Relaxed structures: Pm-3m RbCaF3(100) on P3121 B2O3(10-11)

4 cells of RbCaF3(100) on 2 of B2O3(10-11), with [010] along [1-210]; the film is strained by +1.5% and −2.6% in the plane and +0.4% along its normal. The learned potential PET-MAD placed the film on the substrate, for up to three pairs of terminations. DFT then relaxed up to 6 Å on each side of the interface, with the rest of the substrate held and the rest of the film rigid, and the same atoms of each slab alone.

The interface (60 B, 20 Ca, 60 F, 90 O and 20 Rb atoms), relaxed in r2SCAN+rVV10:
250
Lattice="4.3238 0 0 0 18.0125 0 0 0 51.84" pbc="T T F"
O 1.322 3.145 6.67
O 3.484 12.151 6.67
B 0.128 3.649 7.129
B 2.29 12.655 7.129
O 0.069 5.006 7.303
O 2.231 14.012 7.303
O 3.494 2.741 7.484
O 1.332 11.747 7.484
B 2.143 2.589 7.599
B 4.304 11.595 7.599
B 1.015 5.712 8.012
B 3.177 14.718 8.012
O 0.897 7.061 8.052
O 3.059 16.067 8.052
O 2.271 8.993 8.25
O 0.109 17.999 8.25
O 1.623 1.809 8.611
O 3.785 10.815 8.611
O 2.01 5.031 8.673
B 1.275 8.172 8.728
O 4.172 14.038 8.673
B 3.437 17.179 8.728
B 0.466 1.133 8.923
B 2.628 10.139 8.923
B 2.841 5.367 9.71
B 0.679 14.373 9.71
O 0.554 8.559 9.848
O 2.716 17.565 9.848
O 3.92 4.572 10.003
O 1.758 13.578 10.003
O 4.094 1.49 10.072
O 1.932 10.496 10.072
O 2.678 6.59 10.311
O 0.516 15.596 10.311
B 3.026 0.727 10.491
B 0.864 9.733 10.491
B 0.146 4.14 11.173
B 2.308 13.146 11.173
O 1.514 3.989 11.274
B 3.358 7.204 11.324
O 3.676 12.995 11.274
B 1.196 16.211 11.324
O 2.293 1.127 11.583
O 0.131 10.134 11.583
O 2.808 8.376 11.775
O 0.647 17.382 11.775
O 0.103 6.601 11.922
O 2.265 15.608 11.922
B 1.193 0.542 12.192
O 3.697 3.741 12.232
B 3.355 9.549 12.192
O 1.535 12.747 12.232
B 2.334 3.6 12.313
B 0.172 12.606 12.313
B 0.797 6.942 13.057
B 2.959 15.948 13.057
O 0.524 1.184 13.205
O 2.686 10.19 13.205
O 1.838 6.126 13.398
O 4 15.132 13.398
O 1.838 3.176 13.514
O 4 12.182 13.514
O 0.524 8.118 13.707
O 2.686 17.125 13.707
B 0.797 2.36 13.855
B 2.959 11.366 13.855
B 2.333 5.702 14.599
B 0.172 14.708 14.599
O 3.697 5.561 14.68
B 1.193 8.76 14.72
O 1.535 14.567 14.68
B 3.355 17.766 14.72
O 0.103 2.7 14.989
O 2.265 11.707 14.989
O 2.809 0.926 15.159
O 0.647 9.932 15.159
O 2.265 8.158 15.328
O 0.103 17.165 15.328
B 3.355 2.099 15.598
O 1.535 5.298 15.637
B 1.193 11.105 15.598
O 3.697 14.304 15.637
B 0.172 5.157 15.719
B 2.334 14.163 15.719
B 2.959 8.499 16.462
B 0.797 17.505 16.462
O 2.686 2.741 16.611
O 0.524 11.747 16.611
O 4 7.682 16.804
O 1.838 16.689 16.804
O 4 4.733 16.919
O 1.838 13.739 16.919
O 0.524 0.669 17.112
O 2.686 9.675 17.112
B 2.959 3.917 17.26
B 0.797 12.923 17.26
B 0.172 7.259 18.004
B 2.334 16.265 18.004
B 1.193 1.31 18.125
O 1.535 7.118 18.085
B 3.355 10.316 18.125
O 3.697 16.124 18.085
O 2.262 4.261 18.389
O 0.091 13.262 18.387
O 0.655 2.483 18.556
O 2.802 11.489 18.554
O 2.27 0.701 18.737
O 0.113 9.73 18.749
B 1.202 3.651 19.006
O 3.677 6.87 19.046
B 3.341 12.668 18.988
O 1.534 15.868 19.049
B 2.307 6.726 19.147
B 0.165 15.744 19.136
B 2.994 1.063 19.852
B 0.819 10.131 19.851
O 0.522 4.268 20.021
O 2.657 13.295 19.997
O 4.012 0.236 20.261
O 1.75 6.291 20.308
O 1.874 9.367 20.288
O 3.973 15.271 20.306
O 2.753 2.274 20.475
O 0.504 11.316 20.488
B 0.662 5.507 20.592
B 2.874 14.514 20.585
B 0.29 0.421 21.524
B 2.528 9.681 21.463
B 3.462 2.601 21.615
O 4.117 5.86 21.593
B 1.214 11.728 21.599
O 1.649 17.995 21.603
O 2.105 14.89 21.657
O 3.695 9.044 21.779
O 2.153 10.857 22.131
O 4.316 1.667 22.168
B 3.14 5.134 22.234
O 0.878 12.894 22.222
O 3.178 3.756 22.29
B 1.052 14.255 22.267
B 2.311 17.303 22.566
O 3.728 17.26 22.617
B 4.243 8.169 22.707
O 1.282 8.069 22.764
O 2.195 5.759 22.996
O 0.234 14.95 23.111
B 2.117 7.12 23.482
B 0.266 16.338 23.506
O 1.612 16.821 23.632
O 3.452 7.637 23.681
F 4.043 16.391 24.848
Rb 3.263 1.248 24.894
F 1.555 6.999 24.872
Rb 2.855 10.053 24.997
Rb 2.86 13.728 24.975
F 0.708 11.815 25.068
F 1.145 2.984 25.152
Rb 3.445 4.885 25.323
F 0.92 0.587 27.088
F 0.807 14.135 27.068
Ca 0.789 16.379 27.145
Ca 1.07 7.356 27.189
F 0.945 9.598 27.168
Ca 1.067 2.831 27.316
F 3.232 7.288 27.283
Ca 0.811 11.874 27.256
F 2.975 11.883 27.316
F 3.226 2.864 27.397
F 1.076 5.112 27.414
F 2.953 16.297 27.435
F 1.02 7.435 29.418
Rb 3.037 14.166 29.439
F 0.835 16.365 29.401
Rb 3.098 0.554 29.463
F 1.012 2.74 29.491
Rb 3.166 5.124 29.474
Rb 3.109 9.598 29.456
F 0.858 11.882 29.456
F 0.936 0.604 31.66
Ca 0.936 2.856 31.66
F 3.098 2.856 31.66
F 0.936 5.107 31.66
Ca 0.936 7.359 31.66
F 3.098 7.359 31.66
F 0.936 9.61 31.66
Ca 0.936 11.862 31.66
F 3.098 11.862 31.66
F 0.936 14.113 31.66
Ca 0.936 16.365 31.66
F 3.098 16.365 31.66
Rb 3.098 0.604 33.888
F 0.936 2.856 33.888
Rb 3.098 5.107 33.888
F 0.936 7.359 33.888
Rb 3.098 9.61 33.888
F 0.936 11.862 33.888
Rb 3.098 14.113 33.888
F 0.936 16.365 33.888
F 0.936 0.604 36.116
Ca 0.936 2.856 36.116
F 3.098 2.856 36.116
F 0.936 5.107 36.116
Ca 0.936 7.359 36.116
F 3.098 7.359 36.116
F 0.936 9.61 36.116
Ca 0.936 11.862 36.116
F 3.098 11.862 36.116
F 0.936 14.113 36.116
Ca 0.936 16.365 36.116
F 3.098 16.365 36.116
Rb 3.098 0.604 38.344
F 0.936 2.856 38.344
Rb 3.098 5.107 38.344
F 0.936 7.359 38.344
Rb 3.098 9.61 38.344
F 0.936 11.862 38.344
Rb 3.098 14.113 38.344
F 0.936 16.365 38.344
F 0.936 0.604 40.572
Ca 0.936 2.856 40.572
F 3.098 2.856 40.572
F 0.936 5.107 40.572
Ca 0.936 7.359 40.572
F 3.098 7.359 40.572
F 0.936 9.61 40.572
Ca 0.936 11.862 40.572
F 3.098 11.862 40.572
F 0.936 14.113 40.572
Ca 0.936 16.365 40.572
F 3.098 16.365 40.572
Rb 3.095 0.605 42.822
F 0.937 2.855 42.801
Rb 3.095 5.108 42.822
F 0.937 7.358 42.801
Rb 3.095 9.611 42.822
F 0.937 11.861 42.801
Rb 3.095 14.114 42.822
F 0.937 16.364 42.801
F 0.927 0.604 44.854
F 0.927 5.107 44.854
F 0.927 9.611 44.854
F 0.927 14.114 44.854
Ca 0.931 2.856 44.965
Ca 0.931 7.359 44.965
Ca 0.931 11.862 44.965
Ca 0.931 16.365 44.965
F 3.093 2.852 45.133
F 3.093 7.355 45.133
F 3.093 11.858 45.133
F 3.093 16.361 45.133

The strained slab of Pm-3m RbCaF3(100) alone (20 Ca, 60 F and 20 Rb atoms), relaxed in r2SCAN+rVV10:
100
Lattice="4.3238 0 0 0 18.0125 0 0 0 33.6" pbc="T T F"
F 0.937 2.829 6.745
F 0.944 7.333 6.744
F 0.937 11.846 6.744
F 0.934 16.359 6.745
Rb 3.104 0.608 6.945
Rb 3.102 5.117 6.947
Rb 3.1 9.62 6.947
Rb 3.102 14.117 6.947
Ca 0.94 2.85 8.944
Ca 0.941 7.354 8.944
Ca 0.939 11.858 8.944
Ca 0.939 16.361 8.944
F 0.939 0.599 8.988
F 3.102 2.851 9.001
F 0.94 5.102 8.978
F 3.103 7.353 8.997
F 0.939 9.605 8.973
F 3.101 11.853 8.994
F 0.939 14.108 8.972
F 3.1 16.354 8.998
Rb 3.103 0.604 11.212
F 0.941 2.853 11.182
Rb 3.103 5.1 11.213
F 0.941 7.357 11.181
Rb 3.104 9.605 11.214
F 0.94 11.858 11.181
Rb 3.103 14.113 11.215
F 0.94 16.354 11.181
F 0.942 0.601 13.397
Ca 0.942 2.852 13.397
F 3.104 2.852 13.397
F 0.942 5.104 13.397
Ca 0.942 7.356 13.397
F 3.104 7.356 13.397
F 0.942 9.607 13.397
Ca 0.942 11.859 13.397
F 3.104 11.859 13.397
F 0.942 14.11 13.397
Ca 0.942 16.362 13.397
F 3.104 16.362 13.397
Rb 3.104 0.601 15.625
F 0.942 2.852 15.625
Rb 3.104 5.104 15.625
F 0.942 7.356 15.625
Rb 3.104 9.607 15.625
F 0.942 11.859 15.625
Rb 3.104 14.11 15.625
F 0.942 16.362 15.625
F 0.942 0.601 17.854
Ca 0.942 2.852 17.854
F 3.104 2.852 17.854
F 0.942 5.104 17.854
Ca 0.942 7.356 17.854
F 3.104 7.356 17.854
F 0.942 9.607 17.854
Ca 0.942 11.859 17.854
F 3.104 11.859 17.854
F 0.942 14.11 17.854
Ca 0.942 16.362 17.854
F 3.104 16.362 17.854
Rb 3.104 0.601 20.082
F 0.942 2.852 20.082
Rb 3.104 5.104 20.082
F 0.942 7.356 20.082
Rb 3.104 9.607 20.082
F 0.942 11.859 20.082
Rb 3.104 14.11 20.082
F 0.942 16.362 20.082
F 0.942 0.601 22.31
Ca 0.942 2.852 22.31
F 3.104 2.852 22.31
F 0.942 5.104 22.31
Ca 0.942 7.356 22.31
F 3.104 7.356 22.31
F 0.942 9.607 22.31
Ca 0.942 11.859 22.31
F 3.104 11.859 22.31
F 0.942 14.11 22.31
Ca 0.942 16.362 22.31
F 3.104 16.362 22.31
F 0.944 2.851 24.539
F 0.944 7.355 24.539
F 0.944 11.858 24.539
F 0.944 16.361 24.539
Rb 3.101 0.602 24.56
Rb 3.101 5.105 24.56
Rb 3.101 9.608 24.56
Rb 3.101 14.111 24.56
F 0.933 0.601 26.592
F 0.933 5.104 26.592
F 0.933 9.607 26.592
F 0.933 14.11 26.592
Ca 0.938 2.853 26.703
Ca 0.938 7.356 26.703
Ca 0.938 11.859 26.703
Ca 0.938 16.362 26.703
F 3.1 2.849 26.87
F 3.1 7.352 26.87
F 3.1 11.855 26.87
F 3.1 16.358 26.87

The interface (60 B, 20 Ca, 60 F, 90 O and 20 Rb atoms), relaxed in r2SCAN+rVV10:
250
Lattice="4.3238 0 0 0 18.0125 0 0 0 51.84" pbc="T T F"
O 1.322 3.145 6.694
O 3.484 12.151 6.694
B 0.128 3.649 7.153
B 2.29 12.655 7.153
O 0.069 5.006 7.327
O 2.231 14.012 7.327
O 3.494 2.741 7.508
O 1.332 11.747 7.508
B 2.143 2.589 7.623
B 4.304 11.595 7.623
B 1.015 5.712 8.036
B 3.177 14.718 8.036
O 0.897 7.061 8.076
O 3.059 16.067 8.076
O 2.271 8.993 8.274
O 0.109 17.999 8.274
O 1.623 1.809 8.635
O 3.785 10.815 8.635
O 2.01 5.031 8.697
O 4.172 14.038 8.697
B 1.275 8.172 8.752
B 3.437 17.179 8.752
B 0.466 1.133 8.947
B 2.628 10.139 8.947
B 2.841 5.367 9.734
B 0.679 14.373 9.734
O 0.554 8.559 9.872
O 2.716 17.565 9.872
O 3.92 4.572 10.027
O 1.758 13.578 10.027
O 4.094 1.49 10.096
O 1.932 10.496 10.096
O 2.678 6.59 10.335
O 0.516 15.596 10.335
B 3.026 0.727 10.515
B 0.864 9.733 10.515
B 0.146 4.14 11.197
B 2.308 13.146 11.197
O 1.514 3.989 11.298
B 3.358 7.204 11.348
O 3.676 12.995 11.298
B 1.196 16.211 11.348
O 2.293 1.127 11.607
O 0.131 10.134 11.607
O 2.808 8.376 11.799
O 0.647 17.382 11.799
O 0.103 6.601 11.946
O 2.265 15.608 11.946
B 1.193 0.542 12.216
B 3.355 9.549 12.216
B 2.334 3.6 12.337
O 3.697 3.741 12.256
B 0.172 12.606 12.337
O 1.535 12.747 12.256
B 0.797 6.942 13.081
B 2.959 15.948 13.081
O 0.524 1.184 13.229
O 2.686 10.19 13.229
O 1.838 6.126 13.422
O 4 15.132 13.422
O 1.838 3.176 13.537
O 4 12.182 13.537
O 0.524 8.118 13.73
O 2.686 17.125 13.73
B 0.797 2.36 13.879
B 2.959 11.366 13.879
B 2.333 5.702 14.623
B 0.172 14.708 14.623
O 3.697 5.561 14.704
B 1.193 8.76 14.744
O 1.535 14.567 14.704
B 3.355 17.766 14.744
O 0.103 2.7 15.013
O 2.265 11.707 15.013
O 2.809 0.926 15.183
O 0.647 9.932 15.183
O 2.265 8.158 15.352
O 0.103 17.165 15.352
B 3.355 2.099 15.621
B 1.193 11.105 15.621
B 0.172 5.157 15.742
O 1.535 5.298 15.661
B 2.334 14.163 15.742
O 3.697 14.304 15.661
B 2.959 8.499 16.486
B 0.797 17.505 16.486
O 2.686 2.741 16.635
O 0.524 11.747 16.635
O 4 7.682 16.828
O 1.838 16.689 16.828
O 4 4.733 16.943
O 1.838 13.739 16.943
O 0.524 0.669 17.136
O 2.686 9.675 17.136
B 2.959 3.917 17.284
B 0.797 12.923 17.284
B 0.172 7.259 18.028
B 2.334 16.265 18.028
B 1.193 1.31 18.149
O 1.535 7.118 18.109
B 3.355 10.316 18.149
O 3.697 16.124 18.109
O 2.266 4.258 18.413
O 0.101 13.264 18.416
O 0.651 2.481 18.579
O 2.813 11.489 18.581
O 2.277 0.725 18.757
O 0.126 9.745 18.768
B 1.2 3.653 19.017
B 3.356 12.663 19.022
O 3.69 6.867 19.07
O 1.521 15.866 19.073
B 2.323 6.73 19.163
B 0.148 15.738 19.171
B 3.003 1.105 19.854
B 0.863 10.114 19.867
O 0.525 4.269 20.032
O 2.674 13.273 20.039
O 4.053 0.309 20.237
O 1.935 9.332 20.239
O 1.799 6.268 20.327
O 3.909 15.296 20.331
O 2.726 2.282 20.519
O 0.583 11.287 20.539
B 0.717 5.495 20.617
B 2.825 14.51 20.618
B 0.4 0.573 21.418
B 2.611 9.589 21.422
B 3.475 2.63 21.632
O 3.819 8.971 21.635
O 1.98 14.85 21.649
O 1.585 17.926 21.633
O 4.232 5.853 21.657
B 1.312 11.621 21.667
O 0.077 1.732 22.122
O 2.253 10.726 22.154
O 3.184 3.773 22.314
B 3.261 5.147 22.303
B 1 14.134 22.307
O 1.016 12.759 22.352
B 2.139 17.139 22.614
O 1.422 8.062 22.713
B 0.065 8.218 22.653
O 3.512 17.095 22.73
O 0.046 14.771 23.045
O 2.362 5.79 23.099
B 2.28 7.189 23.508
B 0.03 16.166 23.496
O 1.374 16.66 23.637
O 3.593 7.775 23.664
F 3.746 16.109 24.845
F 1.812 7.123 24.888
Ca 2.707 0.35 25.229
Ca 2.446 4.625 25.187
Ca 2.771 9.553 25.161
Ca 3.13 13.793 25.152
F 0.616 9.708 25.335
F 0.287 4.758 25.37
F 2.918 11.685 25.534
F 0.967 13.877 25.522
F 0.544 0.524 25.556
F 2.621 2.499 25.552
F 2.757 9.112 27.321
Rb 0.488 2.59 27.42
F 2.575 5.013 27.352
Rb 0.528 7.086 27.438
Rb 0.723 11.668 27.399
F 3.008 14.063 27.353
F 2.754 18.01 27.369
Rb 0.669 16.072 27.526
F 0.61 0.326 29.57
Ca 2.772 0.326 29.57
F 2.772 2.578 29.57
F 0.61 4.829 29.57
Ca 2.772 4.829 29.57
F 2.772 7.081 29.57
F 0.61 9.332 29.57
Ca 2.772 9.332 29.57
F 2.772 11.584 29.57
F 0.61 13.835 29.57
Ca 2.772 13.835 29.57
F 2.772 16.087 29.57
F 2.772 0.326 31.799
Rb 0.61 2.578 31.799
F 2.772 4.829 31.799
Rb 0.61 7.081 31.799
F 2.772 9.332 31.799
Rb 0.61 11.584 31.799
F 2.772 13.835 31.799
Rb 0.61 16.087 31.799
F 0.61 0.326 34.027
Ca 2.772 0.326 34.027
F 2.772 2.578 34.027
F 0.61 4.829 34.027
Ca 2.772 4.829 34.027
F 2.772 7.081 34.027
F 0.61 9.332 34.027
Ca 2.772 9.332 34.027
F 2.772 11.584 34.027
F 0.61 13.835 34.027
Ca 2.772 13.835 34.027
F 2.772 16.087 34.027
F 2.772 0.326 36.255
Rb 0.61 2.578 36.255
F 2.772 4.829 36.255
Rb 0.61 7.081 36.255
F 2.772 9.332 36.255
Rb 0.61 11.584 36.255
F 2.772 13.835 36.255
Rb 0.61 16.087 36.255
F 0.61 0.326 38.483
Ca 2.772 0.326 38.483
F 2.772 2.578 38.483
F 0.61 4.829 38.483
Ca 2.772 4.829 38.483
F 2.772 7.081 38.483
F 0.61 9.332 38.483
Ca 2.772 9.332 38.483
F 2.772 11.584 38.483
F 0.61 13.835 38.483
Ca 2.772 13.835 38.483
F 2.772 16.087 38.483
F 2.77 0.329 40.702
Rb 0.603 2.573 40.674
F 2.77 4.832 40.702
Rb 0.603 7.076 40.674
F 2.77 9.335 40.702
Rb 0.603 11.58 40.674
F 2.77 13.838 40.702
Rb 0.603 16.083 40.674
F 0.605 0.315 42.898
Ca 2.766 0.324 42.939
F 2.768 2.576 42.909
F 0.605 4.818 42.898
Ca 2.766 4.827 42.939
F 2.768 7.079 42.909
F 0.605 9.321 42.898
Ca 2.766 9.33 42.939
F 2.768 11.582 42.909
F 0.605 13.824 42.898
Ca 2.766 13.833 42.939
F 2.768 16.085 42.909
Rb 0.607 2.576 44.94
Rb 0.607 7.079 44.94
Rb 0.607 11.582 44.94
Rb 0.607 16.085 44.94
F 2.769 0.329 45.147
F 2.769 4.832 45.147
F 2.769 9.335 45.147
F 2.769 13.838 45.147

The strained slab of Pm-3m RbCaF3(100) alone (20 Ca, 60 F and 20 Rb atoms), relaxed in r2SCAN+rVV10:
100
Lattice="4.3238 0 0 0 18.0125 0 0 0 33.6" pbc="T T F"
F 0.645 0.355 6.76
F 0.644 4.857 6.75
F 0.642 9.361 6.753
F 0.645 13.863 6.76
Ca 2.807 0.357 6.904
Ca 2.806 4.861 6.904
Ca 2.804 9.364 6.904
Ca 2.807 13.867 6.904
F 2.806 2.608 7.032
F 2.805 7.112 7.034
F 2.805 11.615 7.03
F 2.807 16.118 7.03
F 2.805 0.355 9.072
Rb 0.646 2.611 9.052
F 2.806 4.858 9.072
Rb 0.643 7.12 9.056
F 2.807 9.363 9.072
Rb 0.638 11.624 9.051
F 2.81 13.864 9.072
Rb 0.648 16.126 9.055
F 0.646 0.359 11.296
Ca 2.808 0.359 11.296
F 2.808 2.61 11.296
F 0.646 4.862 11.296
Ca 2.808 4.862 11.296
F 2.808 7.113 11.296
F 0.646 9.365 11.296
Ca 2.808 9.365 11.296
F 2.808 11.617 11.296
F 0.646 13.868 11.296
Ca 2.808 13.868 11.296
F 2.808 16.12 11.296
F 2.808 0.359 13.524
Rb 0.646 2.61 13.524
F 2.808 4.862 13.524
Rb 0.646 7.113 13.524
F 2.808 9.365 13.524
Rb 0.646 11.617 13.524
F 2.808 13.868 13.524
Rb 0.646 16.12 13.524
F 0.646 0.359 15.752
Ca 2.808 0.359 15.752
F 2.808 2.61 15.752
F 0.646 4.862 15.752
Ca 2.808 4.862 15.752
F 2.808 7.113 15.752
F 0.646 9.365 15.752
Ca 2.808 9.365 15.752
F 2.808 11.617 15.752
F 0.646 13.868 15.752
Ca 2.808 13.868 15.752
F 2.808 16.12 15.752
F 2.808 0.359 17.98
Rb 0.646 2.61 17.98
F 2.808 4.862 17.98
Rb 0.646 7.113 17.98
F 2.808 9.365 17.98
Rb 0.646 11.617 17.98
F 2.808 13.868 17.98
Rb 0.646 16.12 17.98
F 0.646 0.359 20.208
Ca 2.808 0.359 20.208
F 2.808 2.61 20.208
F 0.646 4.862 20.208
Ca 2.808 4.862 20.208
F 2.808 7.113 20.208
F 0.646 9.365 20.208
Ca 2.808 9.365 20.208
F 2.808 11.617 20.208
F 0.646 13.868 20.208
Ca 2.808 13.868 20.208
F 2.808 16.12 20.208
F 2.807 0.362 22.428
Rb 0.64 2.606 22.399
F 2.807 4.865 22.428
Rb 0.64 7.109 22.399
F 2.807 9.368 22.428
Rb 0.64 11.613 22.399
F 2.807 13.871 22.428
Rb 0.64 16.116 22.399
F 0.642 0.348 24.623
F 2.805 2.609 24.634
F 0.642 4.851 24.623
F 2.805 7.112 24.634
F 0.642 9.354 24.623
F 2.805 11.615 24.634
F 0.642 13.857 24.623
F 2.805 16.118 24.634
Ca 2.803 0.356 24.664
Ca 2.803 4.86 24.664
Ca 2.803 9.363 24.664
Ca 2.803 13.866 24.664
Rb 0.643 2.609 26.665
Rb 0.643 7.112 26.665
Rb 0.643 11.615 26.665
Rb 0.643 16.118 26.665
F 2.805 0.362 26.872
F 2.805 4.865 26.872
F 2.805 9.368 26.872
F 2.805 13.871 26.872
